Relaxed structures from a DFT study of SiH3 adsorbed on Ni/Si-terminated NiSi(111) precovered with 1.3 (Cp) per nm²

They can include metastable forms and reference structures, such as a clean host or a free molecule. Learned potentials proposed many of the starting structures, and made any amorphous part.

A slab (C10H13Ni56Si65), relaxed in rev-vdW-DF2 with the first 68 atoms held:
144
Lattice="12.7812 0 0 -2.3901 12.0786 0 0 0 25" pbc="T T F"
Si 12.391 1.375 6
Si 5.402 4.395 6
Si 11.195 7.415 6
Si 4.207 10.434 6
Ni 7.761 0.351 6.214
Ni 0.773 3.371 6.214
Ni 6.566 6.391 6.214
Ni -0.422 9.41 6.214
Si 2.795 2.331 6.349
Si 8.588 5.351 6.349
Si 1.6 8.37 6.349
Si 7.393 11.39 6.349
Si 8.068 2.721 6.425
Si 1.08 5.741 6.425
Si 6.873 8.76 6.425
Si -0.115 11.78 6.425
Ni 10.09 1.681 6.56
Ni 3.102 4.701 6.56
Ni 8.895 7.721 6.56
Ni 1.907 10.74 6.56
Si 5.46 0.657 6.774
Si 11.253 3.677 6.774
Si 4.265 6.697 6.774
Si 10.058 9.716 6.774
Ni 4.741 2.824 7.511
Ni 10.534 5.844 7.511
Ni 3.546 8.863 7.511
Ni 9.339 11.883 7.511
Ni 1.213 1.257 7.78
Ni 7.007 4.277 7.78
Ni 0.018 7.296 7.78
Ni 5.811 10.316 7.78
Si 7.483 0.404 8.517
Si 0.494 3.424 8.517
Si 6.288 6.443 8.517
Si -0.701 9.463 8.517
Ni 8.646 2.4 8.731
Ni 1.658 5.42 8.731
Ni 7.451 8.439 8.731
Ni 0.463 11.459 8.731
Si 10.668 1.36 8.866
Si 3.16 1.75 8.942
Si 3.68 4.379 8.866
Si 8.953 4.77 8.942
Si 9.473 7.399 8.866
Si 1.965 7.789 8.942
Si 2.485 10.419 8.866
Si 7.758 10.809 8.942
Ni 5.182 0.71 9.077
Ni 10.975 3.73 9.077
Ni 3.987 6.749 9.077
Ni 9.78 9.769 9.077
Si 6.345 2.706 9.291
Si -0.643 5.725 9.291
Si 5.15 8.745 9.291
Si -1.838 11.765 9.291
Ni -0.167 1.853 10.028
Ni 5.627 4.873 10.028
Ni -1.362 7.892 10.028
Ni 4.432 10.912 10.028
Ni 9.087 0.286 10.296
Ni 2.099 3.305 10.296
Ni 7.892 6.325 10.296
Ni 0.903 9.345 10.296
Si 8.368 2.453 11.033
Si 1.38 5.472 11.033
Si 7.173 8.492 11.033
Si 0.185 11.512 11.033
Ni 8.339 10.488 11.218
Ni 3.724 1.44 11.263
Ni 9.522 4.472 11.277
Ni 2.532 7.492 11.253
Si 5.76 0.367 11.405
Si 11.542 3.384 11.401
Si 4.038 3.82 11.392
Si 4.559 6.451 11.38
Si 9.843 6.828 11.392
Si 10.358 9.45 11.38
Si 11.035 0.751 11.49
Ni 6.049 2.72 11.545
Si 2.864 9.826 11.493
Ni -0.925 5.739 11.56
Ni 4.895 8.792 11.602
Ni -2.103 11.789 11.572
Si 1.423 1.741 11.84
Si 7.235 4.721 11.841
Si 0.263 7.745 11.848
Si 6.058 10.799 11.775
Ni 7.705 0.891 12.533
Ni 0.702 3.911 12.583
Ni 6.457 6.925 12.616
Ni -0.523 9.944 12.612
Ni 9.948 2.311 12.836
Ni 2.955 5.388 12.783
Ni 8.733 8.376 12.764
Ni 1.774 11.43 12.807
Si 3.394 1.388 13.622
Ni 4.534 3.428 13.569
Ni 10.313 6.434 13.58
Si 8.045 10.416 13.624
Ni 11.628 0.403 13.718
Si 9.19 4.379 13.659
Si 2.261 7.461 13.652
Ni 3.444 9.505 13.734
Si 6.466 2.324 13.905
Si -0.495 5.396 13.935
Si 4.863 5.746 13.917
Si 10.639 8.753 13.918
Si 11.845 2.847 13.951
Ni 5.694 10.791 13.952
Si 3.719 11.902 14.032
Ni 1.079 1.758 14.129
Ni 6.883 4.598 14.103
Ni -0.09 7.664 14.092
Si 5.616 8.567 14.103
Si -1.393 11.564 14.061
Si 9.382 0.536 14.229
Si 2.388 3.748 14.216
Si 8.144 6.705 14.193
Si 1.198 9.736 14.197
C 5.016 6.352 15.741
C 10.81 9.386 15.734
H 0.979 1.609 15.812
C 5.959 7.586 15.777
C -1.024 10.62 15.751
C 7.398 6.997 15.931
C 0.415 10.037 15.92
C 5.862 5.196 16.209
C -1.118 8.232 16.191
Si 1.655 2.991 16.26
C 7.181 5.551 16.307
H 4.058 6.487 16.265
C 0.202 8.591 16.29
H 9.863 9.529 16.275
H 5.448 4.231 16.503
H 11.255 7.263 16.482
H 8.037 7.563 16.624
H 5.724 8.249 16.627
H 1.051 10.607 16.613
H -1.261 11.296 16.591
H 7.973 4.908 16.696
H 0.995 7.953 16.681
H 0.566 3.682 17.014
H 2.728 2.504 17.181

A slab (C10H13Ni56Si65), relaxed in rev-vdW-DF2 with the first 68 atoms held:
144
Lattice="12.7812 0 0 -2.3901 12.0786 0 0 0 25" pbc="T T F"
Si 12.391 1.375 6
Si 5.402 4.395 6
Si 11.195 7.415 6
Si 4.207 10.434 6
Ni 7.761 0.351 6.214
Ni 0.773 3.371 6.214
Ni 6.566 6.391 6.214
Ni -0.422 9.41 6.214
Si 2.795 2.331 6.349
Si 8.588 5.351 6.349
Si 1.6 8.37 6.349
Si 7.393 11.39 6.349
Si 8.068 2.721 6.425
Si 1.08 5.741 6.425
Si 6.873 8.76 6.425
Si -0.115 11.78 6.425
Ni 10.09 1.681 6.56
Ni 3.102 4.701 6.56
Ni 8.895 7.721 6.56
Ni 1.907 10.74 6.56
Si 5.46 0.657 6.774
Si 11.253 3.677 6.774
Si 4.265 6.697 6.774
Si 10.058 9.716 6.774
Ni 4.741 2.824 7.511
Ni 10.534 5.844 7.511
Ni 3.546 8.863 7.511
Ni 9.339 11.883 7.511
Ni 1.213 1.257 7.78
Ni 7.007 4.277 7.78
Ni 0.018 7.296 7.78
Ni 5.811 10.316 7.78
Si 7.483 0.404 8.517
Si 0.494 3.424 8.517
Si 6.288 6.443 8.517
Si -0.701 9.463 8.517
Ni 8.646 2.4 8.731
Ni 1.658 5.42 8.731
Ni 7.451 8.439 8.731
Ni 0.463 11.459 8.731
Si 10.668 1.36 8.866
Si 3.16 1.75 8.942
Si 3.68 4.379 8.866
Si 8.953 4.77 8.942
Si 9.473 7.399 8.866
Si 1.965 7.789 8.942
Si 2.485 10.419 8.866
Si 7.758 10.809 8.942
Ni 5.182 0.71 9.077
Ni 10.975 3.73 9.077
Ni 3.987 6.749 9.077
Ni 9.78 9.769 9.077
Si 6.345 2.706 9.291
Si -0.643 5.725 9.291
Si 5.15 8.745 9.291
Si -1.838 11.765 9.291
Ni -0.167 1.853 10.028
Ni 5.627 4.873 10.028
Ni -1.362 7.892 10.028
Ni 4.432 10.912 10.028
Ni 9.087 0.286 10.296
Ni 2.099 3.305 10.296
Ni 7.892 6.325 10.296
Ni 0.903 9.345 10.296
Si 8.368 2.453 11.033
Si 1.38 5.472 11.033
Si 7.173 8.492 11.033
Si 0.185 11.512 11.033
Ni 2.532 7.49 11.247
Ni 8.335 10.489 11.224
Ni 3.734 1.45 11.287
Ni 9.52 4.47 11.285
Si 5.754 0.36 11.41
Si 11.53 3.367 11.425
Si 4.037 3.818 11.397
Si 4.544 6.438 11.39
Si 9.845 6.826 11.388
Si 10.356 9.456 11.38
Si 11.036 0.751 11.512
Ni 6.045 2.719 11.546
Si 2.863 9.822 11.494
Ni -0.927 5.735 11.555
Ni 4.893 8.784 11.6
Ni -2.097 11.796 11.588
Si 1.438 1.728 11.755
Si 7.231 4.718 11.842
Si 0.266 7.739 11.847
Si 6.053 10.798 11.776
Ni 7.694 0.891 12.537
Ni 0.691 3.902 12.549
Ni 6.447 6.912 12.611
Ni -0.523 9.93 12.611
Ni 2.935 5.34 12.787
Ni 8.728 8.368 12.762
Ni 1.763 11.42 12.815
Ni 9.952 2.316 12.858
Ni 4.482 3.402 13.577
Ni 10.308 6.419 13.571
Si 2.256 7.427 13.647
Si 8.032 10.404 13.632
Ni 11.627 0.382 13.738
Si 3.329 1.361 13.669
Si 9.177 4.368 13.666
Ni 3.443 9.485 13.729
Ni 1.041 1.701 13.925
Si 6.424 2.317 13.9
Si -0.495 5.365 13.919
Si 4.834 5.723 13.92
Si 10.639 8.742 13.911
Si 11.873 2.825 14.029
Ni 5.685 10.788 13.956
Si 3.706 11.885 14.025
Ni 6.863 4.588 14.099
Ni -0.099 7.638 14.089
Si 5.623 8.562 14.097
Si -1.363 11.554 14.093
Si 9.382 0.53 14.22
Si 8.139 6.689 14.184
Si 1.199 9.705 14.194
Si 2.285 3.659 14.266
C 5.012 6.347 15.737
C 10.813 9.358 15.731
C 5.962 7.575 15.766
C -1.01 10.583 15.766
C 7.398 6.979 15.921
C 0.425 9.986 15.922
C 5.854 5.185 16.2
C -1.122 8.188 16.168
C 7.176 5.532 16.294
H 4.064 6.489 16.271
C 0.203 8.534 16.267
H 9.87 9.499 16.277
Si 1.875 4.114 16.546
H 5.432 4.226 16.504
H 11.241 7.224 16.46
H 8.039 7.541 16.617
H 5.731 8.241 16.615
H 1.065 10.537 16.625
H -1.24 11.249 16.614
H 7.965 4.889 16.686
H 0.989 7.885 16.657
H 2.054 5.569 16.875
H 0.505 3.715 16.992
H 2.868 3.354 17.376

A slab (C10H13Ni56Si65), relaxed in rev-vdW-DF2 with the first 68 atoms held:
144
Lattice="12.7812 0 0 -2.3901 12.0786 0 0 0 25" pbc="T T F"
Si 12.391 1.375 6
Si 5.402 4.395 6
Si 11.195 7.415 6
Si 4.207 10.434 6
Ni 7.761 0.351 6.214
Ni 0.773 3.371 6.214
Ni 6.566 6.391 6.214
Ni -0.422 9.41 6.214
Si 2.795 2.331 6.349
Si 8.588 5.351 6.349
Si 1.6 8.37 6.349
Si 7.393 11.39 6.349
Si 8.068 2.721 6.425
Si 1.08 5.741 6.425
Si 6.873 8.76 6.425
Si -0.115 11.78 6.425
Ni 10.09 1.681 6.56
Ni 3.102 4.701 6.56
Ni 8.895 7.721 6.56
Ni 1.907 10.74 6.56
Si 5.46 0.657 6.774
Si 11.253 3.677 6.774
Si 4.265 6.697 6.774
Si 10.058 9.716 6.774
Ni 4.741 2.824 7.511
Ni 10.534 5.844 7.511
Ni 3.546 8.863 7.511
Ni 9.339 11.883 7.511
Ni 1.213 1.257 7.78
Ni 7.007 4.277 7.78
Ni 0.018 7.296 7.78
Ni 5.811 10.316 7.78
Si 7.483 0.404 8.517
Si 0.494 3.424 8.517
Si 6.288 6.443 8.517
Si -0.701 9.463 8.517
Ni 8.646 2.4 8.731
Ni 1.658 5.42 8.731
Ni 7.451 8.439 8.731
Ni 0.463 11.459 8.731
Si 10.668 1.36 8.866
Si 3.16 1.75 8.942
Si 3.68 4.379 8.866
Si 8.953 4.77 8.942
Si 9.473 7.399 8.866
Si 1.965 7.789 8.942
Si 2.485 10.419 8.866
Si 7.758 10.809 8.942
Ni 5.182 0.71 9.077
Ni 10.975 3.73 9.077
Ni 3.987 6.749 9.077
Ni 9.78 9.769 9.077
Si 6.345 2.706 9.291
Si -0.643 5.725 9.291
Si 5.15 8.745 9.291
Si -1.838 11.765 9.291
Ni -0.167 1.853 10.028
Ni 5.627 4.873 10.028
Ni -1.362 7.892 10.028
Ni 4.432 10.912 10.028
Ni 9.087 0.286 10.296
Ni 2.099 3.305 10.296
Ni 7.892 6.325 10.296
Ni 0.903 9.345 10.296
Si 8.368 2.453 11.033
Si 1.38 5.472 11.033
Si 7.173 8.492 11.033
Si 0.185 11.512 11.033
Ni 2.532 7.49 11.248
Ni 8.335 10.49 11.224
Ni 3.734 1.45 11.286
Ni 9.52 4.47 11.285
Si 5.755 0.36 11.409
Si 11.531 3.368 11.425
Si 4.036 3.818 11.399
Si 4.544 6.438 11.391
Si 9.844 6.827 11.389
Si 10.356 9.457 11.38
Si 11.036 0.752 11.512
Ni 6.045 2.719 11.546
Si 2.863 9.822 11.494
Ni -0.928 5.736 11.555
Ni 4.893 8.784 11.6
Ni -2.097 11.797 11.588
Si 1.438 1.729 11.755
Si 7.231 4.718 11.842
Si 0.266 7.739 11.847
Si 6.052 10.799 11.776
Ni 7.694 0.892 12.537
Ni 0.691 3.903 12.55
Ni 6.447 6.913 12.611
Ni -0.523 9.931 12.611
Ni 2.935 5.342 12.788
Ni 8.728 8.37 12.762
Ni 1.763 11.422 12.815
Ni 9.953 2.317 12.858
Ni 4.483 3.404 13.579
Ni 10.308 6.421 13.572
Si 2.257 7.429 13.647
Si 8.032 10.405 13.632
Ni 11.628 0.383 13.738
Si 3.329 1.363 13.668
Si 9.178 4.37 13.667
Ni 3.443 9.487 13.729
Ni 1.04 1.702 13.925
Si 6.424 2.319 13.901
Si -0.495 5.367 13.919
Si 4.834 5.724 13.922
Si 10.639 8.743 13.912
Si 11.872 2.827 14.029
Ni 5.685 10.791 13.956
Si 3.705 11.887 14.025
Ni 6.864 4.59 14.098
Ni -0.098 7.639 14.089
Si 5.623 8.565 14.094
Si -1.362 11.555 14.092
Si 9.383 0.532 14.22
Si 8.139 6.691 14.184
Si 1.199 9.707 14.193
Si 2.286 3.659 14.266
C 5.013 6.353 15.738
C 10.815 9.361 15.732
C 5.963 7.582 15.764
C -1.009 10.586 15.765
C 7.399 6.988 15.921
C 0.426 9.99 15.922
C 5.855 5.195 16.209
C -1.12 8.191 16.17
C 7.176 5.543 16.303
H 4.065 6.498 16.271
C 0.205 8.539 16.27
H 9.871 9.502 16.278
Si 1.869 4.098 16.548
H 5.435 4.236 16.513
H 11.244 7.227 16.463
H 8.04 7.554 16.613
H 5.731 8.25 16.611
H 1.067 10.543 16.623
H -1.239 11.253 16.613
H 7.966 4.901 16.695
H 0.991 7.891 16.66
H 2.102 5.54 16.902
H 0.477 3.75 16.971
H 2.819 3.286 17.378

A slab (C10H13Ni56Si65), relaxed in rev-vdW-DF2 with the first 68 atoms held:
144
Lattice="12.7812 0 0 -2.3901 12.0786 0 0 0 25" pbc="T T F"
Si 12.391 1.375 6
Si 5.402 4.395 6
Si 11.195 7.415 6
Si 4.207 10.434 6
Ni 7.761 0.351 6.214
Ni 0.773 3.371 6.214
Ni 6.566 6.391 6.214
Ni -0.422 9.41 6.214
Si 2.795 2.331 6.349
Si 8.588 5.351 6.349
Si 1.6 8.37 6.349
Si 7.393 11.39 6.349
Si 8.068 2.721 6.425
Si 1.08 5.741 6.425
Si 6.873 8.76 6.425
Si -0.115 11.78 6.425
Ni 10.09 1.681 6.56
Ni 3.102 4.701 6.56
Ni 8.895 7.721 6.56
Ni 1.907 10.74 6.56
Si 5.46 0.657 6.774
Si 11.253 3.677 6.774
Si 4.265 6.697 6.774
Si 10.058 9.716 6.774
Ni 4.741 2.824 7.511
Ni 10.534 5.844 7.511
Ni 3.546 8.863 7.511
Ni 9.339 11.883 7.511
Ni 1.213 1.257 7.78
Ni 7.007 4.277 7.78
Ni 0.018 7.296 7.78
Ni 5.811 10.316 7.78
Si 7.483 0.404 8.517
Si 0.494 3.424 8.517
Si 6.288 6.443 8.517
Si -0.701 9.463 8.517
Ni 8.646 2.4 8.731
Ni 1.658 5.42 8.731
Ni 7.451 8.439 8.731
Ni 0.463 11.459 8.731
Si 10.668 1.36 8.866
Si 3.16 1.75 8.942
Si 3.68 4.379 8.866
Si 8.953 4.77 8.942
Si 9.473 7.399 8.866
Si 1.965 7.789 8.942
Si 2.485 10.419 8.866
Si 7.758 10.809 8.942
Ni 5.182 0.71 9.077
Ni 10.975 3.73 9.077
Ni 3.987 6.749 9.077
Ni 9.78 9.769 9.077
Si 6.345 2.706 9.291
Si -0.643 5.725 9.291
Si 5.15 8.745 9.291
Si -1.838 11.765 9.291
Ni -0.167 1.853 10.028
Ni 5.627 4.873 10.028
Ni -1.362 7.892 10.028
Ni 4.432 10.912 10.028
Ni 9.087 0.286 10.296
Ni 2.099 3.305 10.296
Ni 7.892 6.325 10.296
Ni 0.903 9.345 10.296
Si 8.368 2.453 11.033
Si 1.38 5.472 11.033
Si 7.173 8.492 11.033
Si 0.185 11.512 11.033
Ni 9.52 4.471 11.247
Ni 2.544 7.467 11.227
Ni 8.32 10.51 11.248
Ni 3.738 1.448 11.255
Si 5.725 0.365 11.393
Si 11.57 3.423 11.401
Si 4.06 3.772 11.425
Si 4.542 6.405 11.394
Si 10.367 9.46 11.395
Si 11.028 0.806 11.458
Si 9.837 6.84 11.466
Si 2.853 9.805 11.451
Ni 6.083 2.713 11.562
Ni -0.923 5.778 11.59
Ni 4.884 8.753 11.561
Ni -2.124 11.825 11.588
Si 1.456 1.724 11.769
Si 7.241 4.742 11.818
Si 0.261 7.764 11.797
Si 6.04 10.782 11.819
Ni -0.478 9.941 12.546
Ni 7.626 0.896 12.615
Ni 0.718 3.905 12.587
Ni 6.444 6.934 12.613
Ni 9.953 2.424 12.792
Ni 2.948 5.277 12.795
Ni 8.764 8.467 12.8
Ni 1.738 11.319 12.824
Si 3.412 1.324 13.649
Ni 4.619 3.363 13.625
Si 9.221 4.478 13.63
Si 2.241 7.324 13.632
Si 8.006 10.513 13.631
Ni 11.506 0.499 13.687
Ni 10.336 6.546 13.695
Ni 3.432 9.4 13.659
Ni 1.051 1.586 13.934
Si 4.822 5.723 13.934
Si 3.621 11.776 13.937
Si 11.905 2.847 13.995
Si -0.494 5.403 13.962
Ni -0.12 7.668 13.988
Si 10.725 8.901 14.011
Si -1.741 11.405 13.95
Si 6.751 2.501 14.057
Ni 6.908 4.744 14.057
Si 5.588 8.545 14.052
Ni 5.7 10.788 14.061
Si 9.319 0.768 14.196
Si 8.14 6.798 14.195
Si 1.2 9.523 14.212
Si 2.37 3.54 14.257
C 5.017 6.377 15.744
C 6.198 0.33 15.753
C 7.112 1.588 15.768
C 5.939 7.628 15.759
C 8.568 1.047 15.932
C 7.39 7.08 15.93
C 5.898 5.241 16.195
C 4.698 11.274 16.189
H 5.253 0.434 16.305
C 7.209 5.628 16.294
H 4.076 6.493 16.297
C 6.008 11.669 16.284
H 5.503 4.268 16.492
H 4.308 10.3 16.486
H 9.194 1.625 16.626
H 6.859 2.258 16.607
Si 1.991 3.822 16.567
H 8.018 7.659 16.622
H 5.686 8.299 16.599
H 8.021 5.006 16.675
H 6.825 11.051 16.663
H 0.563 3.601 16.956
H 2.389 5.189 17.041
H 2.837 2.83 17.308
